Relaxed structures from a DFT study of these cases:
- Ta in place of one Ir atom in the top plane of the Ir(111) surface
- Ta in place of one Ir atom 2.2 Å below the Ir(111) surface
- Ta in place of one Ir atom 4.4 Å below the Ir(111) surface

They can include metastable forms, forms that only their symmetry keeps from distorting, and reference structures, such as a clean host or a free molecule. Many lattices were held, and may come from another functional. Learned potentials proposed many of the starting structures, and made any amorphous part.

A slab (53 Ir and 1 Ta atoms), relaxed in rev-vdW-DF2 with the first 18 atoms held:
54
Lattice="8.1915 0 0 -4.0958 7.0941 0 0 0 24.6" pbc="T T F"
Ir 1.365 0.788 5.5
Ir 4.096 0.788 5.5
Ir 6.826 0.788 5.5
Ir 0 3.153 5.5
Ir 2.731 3.153 5.5
Ir 5.461 3.153 5.5
Ir -1.365 5.518 5.5
Ir 1.365 5.518 5.5
Ir 4.096 5.518 5.5
Ir 0 0 7.73
Ir 2.731 0 7.73
Ir 5.461 0 7.73
Ir -1.365 2.365 7.73
Ir 1.365 2.365 7.73
Ir 4.096 2.365 7.73
Ir -2.73 4.729 7.73
Ir 0 4.729 7.73
Ir 2.73 4.729 7.73
Ir 0.003 1.573 9.938
Ir 2.731 1.576 9.948
Ir 5.459 1.573 9.938
Ir -1.365 3.941 9.936
Ir 1.37 3.941 9.937
Ir 4.091 3.941 9.938
Ir -2.733 6.31 9.938
Ir 0.002 6.31 9.938
Ir 2.731 6.306 9.936
Ir -0.006 3.156 12.143
Ir 5.467 3.156 12.143
Ir -1.365 5.511 12.143
Ir 1.362 0.787 12.18
Ir 4.098 0.787 12.18
Ir 6.826 0.792 12.177
Ir 2.73 3.156 12.18
Ir 1.362 5.516 12.177
Ir 4.099 5.516 12.178
Ir 0.003 0.002 14.406
Ir 2.73 0.018 14.424
Ir 5.458 0.002 14.406
Ir -1.365 2.382 14.37
Ir 1.38 2.356 14.424
Ir 4.08 2.357 14.424
Ir -2.716 4.721 14.37
Ir -0.014 4.722 14.37
Ir 2.73 4.726 14.406
Ir -0.003 1.565 16.583
Ta 2.731 1.577 16.643
Ir 5.464 1.565 16.582
Ir -1.365 3.942 16.565
Ir 1.374 3.95 16.583
Ir 4.086 3.95 16.582
Ir -2.742 6.31 16.583
Ir 0.012 6.31 16.582
Ir 2.731 6.307 16.594

A slab (53 Ir and 1 Ta atoms), relaxed in rev-vdW-DF2 with the first 18 atoms held:
54
Lattice="8.1915 0 0 -4.0958 7.0941 0 0 0 24.6" pbc="T T F"
Ir 1.365 0.788 5.5
Ir 4.096 0.788 5.5
Ir 6.826 0.788 5.5
Ir 0 3.153 5.5
Ir 2.731 3.153 5.5
Ir 5.461 3.153 5.5
Ir -1.365 5.518 5.5
Ir 1.365 5.518 5.5
Ir 4.096 5.518 5.5
Ir 0 0 7.73
Ir 2.731 0 7.73
Ir 5.461 0 7.73
Ir -1.365 2.365 7.73
Ir 1.365 2.365 7.73
Ir 4.096 2.365 7.73
Ir -2.73 4.729 7.73
Ir 0 4.729 7.73
Ir 2.73 4.729 7.73
Ir 0.008 1.581 9.927
Ir 2.722 1.581 9.927
Ir 5.461 1.574 9.94
Ir -1.364 3.94 9.943
Ir 1.365 3.931 9.927
Ir 4.094 3.94 9.943
Ir -2.73 6.307 9.944
Ir 0.002 6.307 9.94
Ir 2.729 6.307 9.939
Ir 1.365 0.788 12.184
Ir 4.098 0.787 12.163
Ir 6.824 0.787 12.163
Ir 0 3.153 12.184
Ir 2.73 3.152 12.184
Ir 5.461 3.151 12.176
Ir -1.364 5.518 12.177
Ir 1.365 5.519 12.163
Ir 4.095 5.518 12.176
Ir 2.76 0.003 14.394
Ir 8.162 0.002 14.394
Ir 4.108 2.337 14.394
Ir 6.813 2.337 14.394
Ir 1.365 2.364 14.401
Ir -2.731 4.729 14.39
Ir 0.017 4.753 14.394
Ir 2.713 4.753 14.394
Ta 5.461 -0.001 14.464
Ir -0.005 1.573 16.577
Ir 2.734 1.574 16.578
Ir 5.46 1.56 16.619
Ir -1.373 3.945 16.555
Ir 1.365 3.945 16.578
Ir 4.104 3.945 16.555
Ir -2.73 6.297 16.555
Ir 0.013 6.313 16.62
Ir 2.716 6.313 16.619

A slab (53 Ir and 1 Ta atoms), relaxed in rev-vdW-DF2 with the first 18 atoms held:
54
Lattice="8.1915 0 0 -4.0958 7.0941 0 0 0 24.6" pbc="T T F"
Ir 1.365 0.788 5.5
Ir 4.096 0.788 5.5
Ir 6.826 0.788 5.5
Ir 0 3.153 5.5
Ir 2.731 3.153 5.5
Ir 5.461 3.153 5.5
Ir -1.365 5.518 5.5
Ir 1.365 5.518 5.5
Ir 4.096 5.518 5.5
Ir 0 0 7.73
Ir 2.731 0 7.73
Ir 5.461 0 7.73
Ir -1.365 2.365 7.73
Ir 1.365 2.365 7.73
Ir 4.096 2.365 7.73
Ir -2.73 4.729 7.73
Ir 0 4.729 7.73
Ir 2.73 4.729 7.73
Ir 2.73 1.579 9.949
Ir -1.365 3.942 9.944
Ir 1.368 3.94 9.95
Ir 4.093 3.94 9.949
Ir -2.73 6.306 9.944
Ir -0.001 6.305 9.944
Ir -0.005 1.574 9.953
Ir 5.466 1.574 9.953
Ir 2.73 6.312 9.953
Ir 1.38 0.769 12.188
Ir 4.081 0.769 12.188
Ir 6.826 0.789 12.189
Ir -0.01 3.176 12.188
Ir 2.73 3.154 12.18
Ir 5.471 3.176 12.188
Ta -1.366 5.518 12.187
Ir 1.341 5.516 12.188
Ir 4.12 5.516 12.188
Ir -0.001 0.001 14.399
Ir 5.461 0.001 14.399
Ir -1.366 2.365 14.399
Ir 1.371 2.369 14.403
Ir 4.089 2.369 14.403
Ir -2.729 4.732 14.43
Ir -0.003 4.732 14.43
Ir 2.73 4.723 14.403
Ir -1.366 7.092 14.43
Ir 0.007 1.581 16.582
Ir 2.73 1.6 16.627
Ir 5.453 1.582 16.582
Ir -1.365 3.937 16.605
Ir 1.384 3.931 16.627
Ir 4.075 3.93 16.627
Ir -2.736 6.309 16.605
Ir 0.005 6.309 16.605
Ir 2.73 6.298 16.582
